Relaxed surfaces of TiSnRh2 (P4/mmm)

Miller indices refer to the conventional cell with roughly a = 4.1 Å, c = 3.6 Å. A slab's termination, or an adsorbate's site, needn't be the most stable one. Unless it was free, the lattice is the bulk crystal's, which may come from another functional.

A (111) slab with CO added as an adsorbate (1 C, 1 O, 24 Rh, 12 Sn and 12 Ti atoms), relaxed in RPBE with the first 24 atoms held:
50
Lattice="8.0193 5.0542 0 -0.7686 10.1085 0 0 0 21.6576" pbc="T T F"
Sn 1.294 0.815 5.791
Sn 3.711 5.87 5.791
Sn 6.128 10.924 5.791
Ti 5.19 3.271 6.204
Ti 2.005 8.325 6.204
Ti 7.607 8.325 6.204
Rh 2.502 3.325 6.332
Rh 0.894 5.877 6.332
Rh 6.497 5.877 6.332
Rh 4.919 8.38 6.332
Rh 3.311 10.932 6.332
Rh 7.336 13.434 6.332
Ti 3.087 1.946 8.306
Rh 0.44 2.05 8.312
Rh 4.457 4.567 8.312
Ti -0.098 7 8.306
Ti 5.504 7 8.306
Rh 2.857 7.105 8.312
Rh 1.271 9.621 8.312
Rh 6.873 9.621 8.312
Rh 5.274 12.159 8.312
Sn 1.652 4.572 8.584
Sn 7.254 4.572 8.584
Sn 4.069 9.626 8.584
Sn 4.733 2.983 10.578
Sn 1.534 8.034 10.579
Sn 7.141 8.026 10.579
Rh 1.92 2.975 10.838
Rh 0.343 5.492 10.835
Rh 5.927 5.512 10.814
Ti 3.295 5.604 10.845
Rh 4.334 8.048 10.835
Rh 2.744 10.556 10.838
Ti 5.709 10.663 10.845
Rh 6.761 13.078 10.814
Ti 0.853 0.537 10.866
Rh -0.103 1.674 12.832
Rh 3.864 4.226 12.822
Rh 2.296 6.726 12.819
Rh 0.697 9.293 12.833
Rh 6.29 9.278 12.819
Rh 4.711 11.771 12.822
Ti 1.175 4.272 12.947
Ti 3.592 9.325 12.947
Ti 6.758 4.259 13.082
Sn 5.084 6.733 13.334
Sn 7.499 11.79 13.335
Sn 2.68 1.689 13.362
C 6.575 14.736 15.085
O 6.866 14.918 16.194

A (111) slab with CO added as an adsorbate (1 C, 1 O, 24 Rh, 12 Sn and 12 Ti atoms), relaxed in RPBE with the first 24 atoms held:
50
Lattice="8.0193 5.0542 0 -0.7686 10.1085 0 0 0 21.6576" pbc="T T F"
Sn 1.294 0.815 5.791
Sn 3.711 5.87 5.791
Sn 6.128 10.924 5.791
Ti 5.19 3.271 6.204
Ti 2.005 8.325 6.204
Ti 7.607 8.325 6.204
Rh 2.502 3.325 6.332
Rh 0.894 5.877 6.332
Rh 6.497 5.877 6.332
Rh 4.919 8.38 6.332
Rh 3.311 10.932 6.332
Rh 7.336 13.434 6.332
Ti 3.087 1.946 8.306
Rh 0.44 2.05 8.312
Rh 4.457 4.567 8.312
Ti -0.098 7 8.306
Ti 5.504 7 8.306
Rh 2.857 7.105 8.312
Rh 1.271 9.621 8.312
Rh 6.873 9.621 8.312
Rh 5.274 12.159 8.312
Sn 1.652 4.572 8.584
Sn 7.254 4.572 8.584
Sn 4.069 9.626 8.584
Sn 4.703 2.978 10.573
Sn 1.519 8.015 10.571
Sn 7.139 7.998 10.617
Ti 3.274 5.597 10.836
Rh 4.309 8.021 10.847
Rh 2.738 10.546 10.838
Ti 0.103 10.629 10.82
Ti 5.697 10.641 10.832
Rh 1.871 2.93 10.867
Rh 0.321 5.473 10.86
Rh 5.972 5.508 10.905
Rh 6.735 13.076 10.853
Rh 3.836 4.232 12.818
Rh 2.237 6.724 12.822
Rh 0.627 9.307 12.801
Rh 6.211 9.295 12.835
Rh 4.727 11.797 12.818
Ti 1.14 4.296 12.965
Ti 3.57 9.325 12.959
Ti 5.958 14.295 12.953
Rh 7.814 6.772 13.108
Sn 4.969 6.726 13.332
Sn 1.947 11.79 13.313
Sn 7.481 11.78 13.393
C -0.135 1.873 14.977
O -0.092 1.936 16.139

A (111) slab (24 Rh, 12 Sn and 12 Ti atoms), relaxed in RPBE with the first 24 atoms held:
48
Lattice="8.0193 5.0542 0 -0.7686 10.1085 0 0 0 21.6576" pbc="T T F"
Sn 1.294 0.815 5.791
Sn 3.711 5.87 5.791
Sn 6.128 10.924 5.791
Ti 5.19 3.271 6.204
Ti 2.005 8.325 6.204
Ti 7.607 8.325 6.204
Rh 2.502 3.325 6.332
Rh 0.894 5.877 6.332
Rh 6.497 5.877 6.332
Rh 4.919 8.38 6.332
Rh 3.311 10.932 6.332
Rh 7.336 13.434 6.332
Ti 3.087 1.946 8.306
Rh 0.44 2.05 8.312
Rh 4.457 4.567 8.312
Ti -0.098 7 8.306
Ti 5.504 7 8.306
Rh 2.857 7.105 8.312
Rh 1.271 9.621 8.312
Rh 6.873 9.621 8.312
Rh 5.274 12.159 8.312
Sn 1.652 4.572 8.584
Sn 7.254 4.572 8.584
Sn 4.069 9.626 8.584
Sn 4.723 2.977 10.576
Sn 1.54 8.033 10.575
Sn 7.14 8.031 10.576
Rh 1.918 2.981 10.845
Rh 0.334 5.5 10.843
Rh 5.934 5.499 10.845
Rh 4.34 8.034 10.84
Rh 2.749 10.558 10.84
Rh 6.755 13.091 10.843
Ti 0.869 0.548 10.854
Ti 3.286 5.601 10.855
Ti 5.704 10.657 10.862
Rh -0.122 1.67 12.827
Rh 3.872 4.223 12.827
Rh 2.295 6.729 12.827
Rh 0.69 9.276 12.827
Rh 6.288 9.278 12.831
Rh 4.712 11.778 12.831
Ti 1.188 4.277 12.954
Ti 6.788 4.28 12.953
Ti 3.604 9.333 12.954
Sn 5.079 6.732 13.378
Sn 1.894 11.785 13.378
Sn 7.499 11.788 13.372
